Relaxed crystal structures

Ca3MoO6 (P21/c), relaxed in r2SCAN+rVV10:
{"group": "P2_1/c", "cell": {"a": 5.492, "b": 5.795, "c": 9.633, "beta": 124.49}, "sites": [["Ca", "2a", 0, 0, 0], ["Ca", "4e", 0.2265, 0.0609, 0.7437], ["Mo", "2d", 0.5, 0, 0.5], ["O", "4e", 0.1641, 0.1751, 0.4488], ["O", "4e", 0.2613, 0.7238, 0.4282], ["O", "4e", 0.3913, 0.0537, 0.2745]]}
